Relaxed point defects in BaBi2O4 (C2/m)

Each is one defect in a periodic cell, named by the atoms that it adds and removes. Nearby atoms may have rearranged, and its site needn't be the most stable one. Unless it was free, the lattice is the bulk crystal's, which may come from another functional.

One interstitial Si atom (Ba8Bi16O32Si, charge +2), loosely relaxed in r2SCAN+rVV10:
57
Lattice="0.4876 -8.8505 -6.0565 -0.4876 -8.8505 6.0565 -9.3063 -2.2126 -6.5615" pbc="T T T"
Ba -3.718 -8.868 -8.008
Bi -7.317 -15.519 -7.682
Bi -7.369 -10.996 -7.485
O -5.34 -10.871 -7.38
Bi -8.28 -6.646 -7.245
O -7.276 -13.316 -6.87
O -7.667 -8.832 -6.808
O -7.651 -4.442 -6.828
O -1.516 -11.063 -5.776
O -8.353 -15.507 -5.723
O -3.445 -8.759 -5.406
O -7.645 -2.155 -5.375
O -7.659 -11.122 -5.341
O -7.684 -6.632 -5.163
O -3.624 -13.168 -5.112
Bi -8.219 -17.626 -4.962
Ba -4.404 -15.588 -4.954
Bi -8.194 -13.386 -4.976
Bi -1.447 -8.915 -5.05
Ba -4.914 -6.587 -4.917
Ba -4.818 -10.9 -4.787
Bi -8.077 -8.883 -4.71
Bi -8.084 -4.361 -4.736
O -6.248 -4.403 -3.864
O -6.247 -8.84 -3.831
O -6.492 -16.878 -3.665
O -6.49 -14.147 -3.706
Si -6.673 -15.493 -2.753
O -2.738 -15.517 -2.797
O -3.175 -6.692 -2.818
O -3.05 -2.212 -2.844
O -2.844 -10.97 -2.746
Ba -4.154 -13.243 -2.055
Ba -4.432 -8.894 -1.893
Bi -1.438 -6.588 -1.772
Ba -4.622 -4.381 -1.809
Bi -1.329 -2.275 -1.759
Bi -1.02 -15.497 -1.682
Bi -1.065 -11.038 -1.719
O -5.566 -15.471 -1.587
Bi -7.827 -11.118 -1.47
O -5.793 -11.224 -1.431
O -5.824 -6.677 -1.253
O -1.994 -4.415 -1.21
O -1.44 -17.711 -1.113
O -1.478 -13.273 -1.132
O -1.424 -8.841 -1.117
O -7.779 -8.833 -0.799
O -2.163 -6.641 0.254
O -1.36 -11.053 0.448
O -1.37 -15.502 0.477
O -3.909 -13.275 0.555
O -3.875 -9.081 0.72
Bi -1.899 -13.278 0.993
Bi -1.868 -8.827 0.994
Bi -2.065 -4.386 0.96
Ba -5.312 -11.192 1.218

One interstitial Si atom (Ba8Bi16O32Si, charge +4), loosely relaxed in r2SCAN+rVV10:
57
Lattice="0.4876 -8.8505 -6.0565 -0.4876 -8.8505 6.0565 -9.3063 -2.2126 -6.5615" pbc="T T T"
Ba -4.026 -8.998 -7.825
Bi -7.432 -15.521 -7.597
Bi -7.425 -11.027 -7.57
Bi -7.32 -6.656 -7.569
O -5.266 -6.687 -7.523
O -5.453 -11.12 -7.045
O -7.647 -13.3 -6.936
O -7.247 -4.466 -6.934
O -7.409 -8.874 -6.823
O -1.969 -11.015 -5.914
O -8.477 -11.084 -5.599
O -7.609 -2.258 -5.604
O -8.007 -15.574 -5.484
O -7.695 -6.602 -5.437
O -3.586 -8.75 -5.175
O -3.197 -13.986 -5.05
Bi -1.578 -8.85 -5.019
Bi -8.188 -17.925 -4.923
Bi -8.273 -13.318 -4.906
Bi -7.969 -4.357 -4.908
Bi -1.381 -12.726 -4.825
Bi -8.103 -8.737 -4.799
Ba -4.938 -6.587 -4.738
Ba -5.57 -15.522 -4.51
Ba -4.936 -10.968 -4.54
O -6.372 -17.879 -3.919
O -6.498 -13.106 -3.893
O -6.323 -8.907 -3.773
O -6.246 -4.332 -3.811
O -2.593 -11.491 -3.181
O -2.643 -15.496 -3.006
O -3.056 -2.269 -2.863
O -2.977 -6.499 -2.578
Ba -4.324 -13.356 -1.908
Ba -4.397 -8.669 -1.766
Bi -7.652 -11.194 -1.692
Bi -1.101 -11.179 -1.709
Ba -4.546 -4.431 -1.668
Bi -1.351 -2.234 -1.749
Bi -0.924 -15.591 -1.551
Bi -1.204 -6.489 -1.581
O -5.619 -11.039 -1.441
O -1.59 -17.704 -1.092
O -1.34 -13.326 -1.07
O -1.521 -8.8 -1.118
O -5.919 -6.682 -1.101
O -8.308 -8.913 -0.998
O -1.531 -4.373 -0.934
O -2.198 -11.079 0.128
O -1.81 -15.511 0.38
O -3.997 -13.378 0.615
O -1.517 -6.63 0.77
O -3.725 -7.969 0.851
Bi -2.014 -13.334 1.023
Bi -1.609 -9.112 0.952
Ba -5.303 -11.124 1.214
Si -3.014 -6.606 1.424

One interstitial Si atom (Ba8Bi16O32Si), loosely relaxed in r2SCAN+rVV10:
57
Lattice="0.4876 -8.8505 -6.0565 -0.4876 -8.8505 6.0565 -9.3063 -2.2126 -6.5615" pbc="T T T"
Ba -3.852 -8.779 -7.993
Bi -7.229 -11.008 -7.706
Bi -7.367 -15.421 -7.625
O -5.17 -11.057 -7.615
Bi -7.301 -6.669 -7.649
O -5.258 -6.55 -7.491
O -7.528 -4.42 -7.009
O -7.233 -13.23 -6.93
O -7.153 -8.837 -6.916
O -1.933 -10.891 -5.988
O -7.665 -11.025 -5.558
O -7.868 -15.424 -5.502
O -3.602 -8.655 -5.453
O -7.74 -6.606 -5.53
O -7.846 -2.209 -5.525
O -3.713 -13.252 -5.333
O -3.67 -4.595 -5.164
Bi -8.054 -13.159 -4.951
Bi -1.627 -8.839 -4.993
Bi -8.193 -4.438 -4.967
Bi -8.202 -17.728 -4.868
Ba -4.87 -10.953 -4.912
Bi -8.043 -8.874 -4.918
Ba -5.052 -6.704 -4.717
Ba -5.257 -15.324 -4.647
O -6.299 -17.707 -3.963
O -6.47 -4.427 -3.838
O -6.397 -13.12 -3.746
O -6.328 -8.919 -3.74
O -3.011 -10.919 -3.034
O -2.882 -15.363 -2.932
O -2.983 -6.815 -2.767
Ba -4.424 -4.576 -1.869
Ba -4.422 -13.133 -1.796
Bi -1.366 -11.099 -1.822
Ba -4.339 -8.874 -1.689
Bi -7.839 -11.076 -1.604
Bi -1.188 -6.781 -1.641
Bi -1.231 -2.185 -1.636
Bi -0.924 -15.462 -1.497
O -5.843 -6.746 -1.216
O -5.851 -10.987 -1.139
O -8.424 -8.818 -1.078
O -1.674 -4.362 -1.141
O -1.37 -17.591 -1.018
O -1.584 -13.26 -1.043
O -1.393 -9.031 -0.956
O -2.834 -11.164 -0.14
O -1.768 -15.447 0.5
Bi -2.135 -4.36 1.006
Bi -2.131 -13.346 1.054
O -3.492 -8.205 1.052
Bi -1.871 -9.724 1.168
Ba -5.534 -11.173 1.433
Si -2.568 -6.947 1.725
O -1.2 -7.722 2.178
O -3.209 -10.773 2.911

One interstitial Si atom (Ba8Bi16O32Si, charge +1, atomic moments summing to 0.7 μB), loosely relaxed in r2SCAN+rVV10:
57
Lattice="0.4876 -8.8505 -6.0565 -0.4876 -8.8505 6.0565 -9.3063 -2.2126 -6.5615" pbc="T T T"
Ba -3.866 -8.775 -8.004
Bi -7.23 -11.017 -7.715
Bi -7.293 -6.658 -7.658
Bi -7.359 -15.412 -7.632
O -5.176 -11.045 -7.618
O -5.254 -6.554 -7.492
O -7.546 -4.413 -7.011
O -7.225 -13.24 -6.931
O -7.163 -8.837 -6.943
O -1.913 -10.92 -5.965
O -7.67 -11.029 -5.579
O -7.86 -15.433 -5.511
O -7.743 -6.605 -5.544
O -7.846 -2.206 -5.526
O -3.602 -8.665 -5.448
O -3.718 -13.254 -5.321
O -3.66 -4.604 -5.169
Bi -8.069 -13.162 -4.961
Bi -1.634 -8.838 -4.989
Bi -8.183 -4.439 -4.963
Bi -8.164 -17.724 -4.899
Ba -4.889 -10.951 -4.907
Bi -8.048 -8.872 -4.94
Ba -5.244 -15.319 -4.654
Ba -5.059 -6.702 -4.719
O -6.265 -17.707 -4.05
O -6.421 -13.123 -3.751
O -6.47 -4.431 -3.828
O -6.354 -8.92 -3.739
O -2.984 -10.928 -3.054
O -2.833 -15.329 -2.963
O -2.977 -6.802 -2.699
Ba -4.444 -4.559 -1.866
Ba -4.421 -13.143 -1.816
Bi -1.368 -11.084 -1.805
Ba -4.385 -8.892 -1.689
Bi -7.837 -11.09 -1.606
Bi -1.219 -2.18 -1.629
Bi -0.93 -15.47 -1.497
Bi -1.275 -6.756 -1.515
O -5.849 -11.017 -1.154
O -5.836 -6.733 -1.229
O -1.583 -13.275 -1.07
O -1.657 -4.362 -1.105
O -1.408 -17.604 -1.018
O -8.379 -8.819 -1.009
O -1.418 -9 -0.943
O -2.819 -11.173 -0.142
O -1.78 -15.45 0.491
Bi -2.126 -13.329 1.03
Bi -2.163 -4.286 1.025
O -3.482 -8.217 1.068
Bi -1.873 -9.733 1.197
Ba -5.526 -11.185 1.414
Si -2.532 -6.966 1.714
O -1.186 -7.74 2.183
O -3.196 -10.779 2.917

One interstitial Si atom (Ba8Bi16O32Si, charge +3, atomic moments summing to 0.7 μB), loosely relaxed in r2SCAN+rVV10:
57
Lattice="0.4876 -8.8505 -6.0565 -0.4876 -8.8505 6.0565 -9.3063 -2.2126 -6.5615" pbc="T T T"
Ba -3.87 -8.891 -7.944
Bi -7.171 -6.727 -7.722
Bi -7.403 -15.411 -7.568
Bi -7.354 -11.077 -7.551
O -5.306 -11.082 -7.527
O -7.87 -4.47 -7.091
O -7.261 -8.868 -6.927
O -7.355 -13.273 -6.803
O -8.425 -15.477 -5.594
O -1.284 -11.104 -5.643
O -7.596 -6.658 -5.587
O -8.007 -2.277 -5.476
O -7.714 -11.002 -5.415
O -3.498 -8.933 -5.44
O -3.56 -13.16 -5.2
Bi -1.51 -8.905 -5.017
Bi -8.254 -17.707 -4.903
Bi -7.953 -8.758 -4.888
Bi -8.207 -4.614 -4.919
Bi -8.045 -13.154 -4.764
Ba -4.805 -6.688 -4.809
Ba -4.92 -10.996 -4.747
Ba -4.888 -15.368 -4.532
Ba -5.564 -2.238 -4.487
O -6.459 -17.507 -3.921
O -6.386 -4.584 -3.891
O -6.234 -13.293 -3.756
O -6.223 -8.744 -3.796
O -2.591 -15.933 -3.157
O -3.093 -6.685 -2.814
O -2.918 -2.287 -2.777
O -3.059 -10.896 -2.715
Ba -4.505 -4.535 -1.753
Bi -1.091 -15.6 -1.697
Ba -4.366 -13.055 -1.728
Bi -1.239 -10.874 -1.725
Bi -1.366 -6.665 -1.73
Ba -4.527 -8.866 -1.61
Bi -0.972 -2.31 -1.551
Bi -7.926 -11.082 -1.53
O -5.627 -15.411 -1.404
O -1.508 -13.299 -1.166
O -1.312 -17.774 -1.06
O -5.926 -11.103 -1.064
O -1.531 -4.462 -1.055
O -5.925 -6.69 -0.977
O -8.137 -8.852 -0.882
O -1.567 -8.791 -0.922
O -2.157 -15.529 0.16
O -2.446 -6.602 0.181
Bi -1.56 -13.48 0.928
O -3.656 -12.366 0.927
O -3.639 -9.593 1.15
Bi -2.044 -4.426 1.061
Bi -1.828 -8.337 1.255
O -1.437 -11.063 1.425
Si -3.017 -11.053 1.689
